Relaxed surfaces of TiZnGa2 (P4/mmm)

Miller indices refer to the conventional cell with roughly a = 3.9 Å, c = 3.9 Å. A slab's termination, or an adsorbate's site, needn't be the most stable one. Unless it was free, the lattice is the bulk crystal's, which may come from another functional.

A (111) slab (14 Ga, 7 Ti and 7 Zn atoms), relaxed in r2SCAN:
28
Lattice="5.4985 0 0 2.6915 4.7948 0 0 0 28.2131" pbc="T T F"
Zn 1.388 0.812 7.074
Ga 4.146 0.814 7.099
Ga 2.739 3.217 7.099
Ti 5.488 3.213 7.48
Ga 5.541 1.602 9.544
Ga 4.11 4.048 9.544
Zn 6.929 4.056 9.527
Ti 2.789 1.633 9.661
Ti 0.107 0.063 11.846
Ga 2.859 0.056 11.843
Ga 1.448 2.465 11.843
Zn 4.214 2.467 11.85
Zn 1.519 0.889 14.107
Ga 4.268 0.889 14.107
Ga 2.865 3.287 14.107
Ti 5.614 3.287 14.107
Ti 2.931 1.716 16.367
Ga 5.678 1.723 16.37
Ga 4.281 4.108 16.37
Zn 7.014 4.106 16.363
Ti 0.249 0.146 18.552
Ga 2.996 0.176 18.669
Ga 1.62 2.526 18.669
Zn 4.3 2.517 18.686
Ti 5.74 3.361 20.733
Zn 1.651 0.966 21.139
Ga 4.391 0.965 21.114
Ga 2.991 3.356 21.114

A (100) slab (8 Ga, 4 Ti and 4 Zn atoms), relaxed in r2SCAN with the first 8 atoms held:
16
Lattice="3.847 0 0 0 3.9287 0 0 0 28.4505" pbc="T T F"
Ga 1.923 0 11.279
Zn 0 1.964 11.279
Ti 0 0 13.243
Ga 1.923 1.964 13.243
Ga 1.923 0 15.207
Zn 0 1.964 15.207
Ti 0 0 17.172
Ga 1.923 1.964 17.172
Ga 1.923 0 7.219
Zn 0 1.964 7.278
Ga 1.923 1.964 9.215
Ti 0 0 9.377
Ga 1.923 0 19.164
Zn 0 1.964 19.16
Ti 0 0 21.002
Ga 1.923 1.964 21.266

A (101) slab (24 Ga, 12 Ti and 12 Zn atoms), relaxed in r2SCAN:
48
Lattice="5.4985 0 0 0 7.8574 0 0 0 31.1919" pbc="T T F"
Zn 1.428 5.893 7.471
Ga 4.267 5.893 7.529
Ga 2.795 0.02 8.434
Ga 2.795 3.909 8.434
Ti 0.063 4.031 8.881
Ti 0.063 7.756 8.881
Zn 4.066 1.964 9.762
Ga 1.386 1.964 9.886
Ga 1.457 5.893 10.155
Zn 4.068 5.893 10.154
Ti 2.706 0.042 11.457
Ga 5.45 0.033 11.486
Ti 2.706 3.887 11.457
Ga 5.45 3.895 11.486
Zn 1.303 1.964 12.827
Ga 4.039 1.964 12.82
Zn 1.298 5.893 12.854
Ga 4.048 5.893 12.854
Ti 5.384 0.007 14.217
Ga 2.638 3.933 14.225
Ti 5.384 3.922 14.217
Ga 2.638 7.853 14.225
Ga 1.232 1.964 15.594
Zn 3.976 1.964 15.592
Ga 1.228 5.893 15.598
Zn 3.982 5.893 15.6
Ga 5.321 0.004 16.967
Ti 2.575 3.936 16.975
Ga 5.321 3.925 16.967
Ti 2.575 7.851 16.975
Zn 1.162 1.964 18.338
Ga 3.911 1.964 18.338
Zn 1.157 5.893 18.365
Ga 3.92 5.893 18.372
Ga 2.509 3.962 19.706
Ti 5.253 3.971 19.735
Ga 2.509 7.824 19.706
Ti 5.253 7.815 19.735
Ga 1.004 1.964 21.037
Zn 3.89 1.964 21.038
Ga 1.074 5.893 21.306
Zn 3.893 5.893 21.43
Ti 2.397 0.102 22.311
Ti 2.397 3.827 22.311
Ga 5.164 3.949 22.758
Ga 5.164 7.837 22.758
Zn 1.032 1.964 23.721
Ga 3.692 1.964 23.663

A (212) slab (32 Ga, 16 Ti and 16 Zn atoms), relaxed in r2SCAN:
64
Lattice="5.4985 0 0 -0.1156 16.6486 0 0 0 25.078" pbc="T T F"
Zn 1.382 1.199 7.43
Ga 4.046 1.21 7.495
Ga 2.68 7.277 7.795
Ga 5.368 15.636 7.797
Ti 5.436 7.345 8.099
Ti 2.629 15.704 8.223
Ga 1.314 13.355 8.441
Zn 4.085 13.371 8.416
Zn 1.374 5.06 8.484
Ga 4.087 5.072 8.491
Ga 0.021 2.854 8.899
Ga 2.747 11.158 9.054
Ti 2.759 2.765 9.362
Ti -0.012 11.17 9.393
Zn 1.424 8.871 9.716
Ga 4.079 8.866 9.735
Ga 1.381 0.479 10.016
Zn 4.218 0.474 10.02
Ga 0.028 6.501 10.56
Ti 2.782 6.505 10.631
Ga 2.724 14.786 10.639
Ti -0.03 14.838 10.694
Ga 1.428 4.202 11.188
Zn 4.22 4.202 11.168
Zn 1.423 12.537 11.207
Ga 4.125 12.535 11.22
Ga 0.067 10.193 11.839
Ti 0.116 1.909 11.911
Ga 2.873 1.915 11.911
Ti 2.814 10.217 11.854
Ga 1.471 7.918 12.466
Zn 4.217 7.922 12.451
Zn 1.397 16.221 12.627
Ga 4.143 16.225 12.612
Ti 0.116 5.586 13.167
Ga 2.857 5.58 13.167
Ti 2.801 13.926 13.224
Ga 0.049 13.95 13.239
Zn 1.51 3.293 13.91
Ga 4.302 3.292 13.89
Ga 1.489 11.609 13.858
Zn 4.191 11.606 13.871
Ti 2.948 0.99 14.447
Ti 0.146 9.305 14.384
Ga 2.89 9.357 14.439
Ga 0.203 0.993 14.518
Zn 1.512 7.021 15.058
Ga 4.348 7.016 15.062
Ga 1.535 15.277 15.343
Zn 4.19 15.272 15.362
Ti 2.971 4.73 15.716
Ti 0.128 12.974 15.685
Ga 2.867 12.985 16.024
Ga 0.21 4.641 16.179
Ga 1.642 2.423 16.587
Zn 4.356 2.434 16.594
Ga 4.3 10.788 16.637
Zn 1.529 10.772 16.662
Ti 2.985 8.439 16.855
Ti 0.294 0.149 16.979
Ga 3.05 0.218 17.283
Ga 0.247 8.508 17.281
Ga 1.684 6.285 17.583
Zn 4.348 6.296 17.648
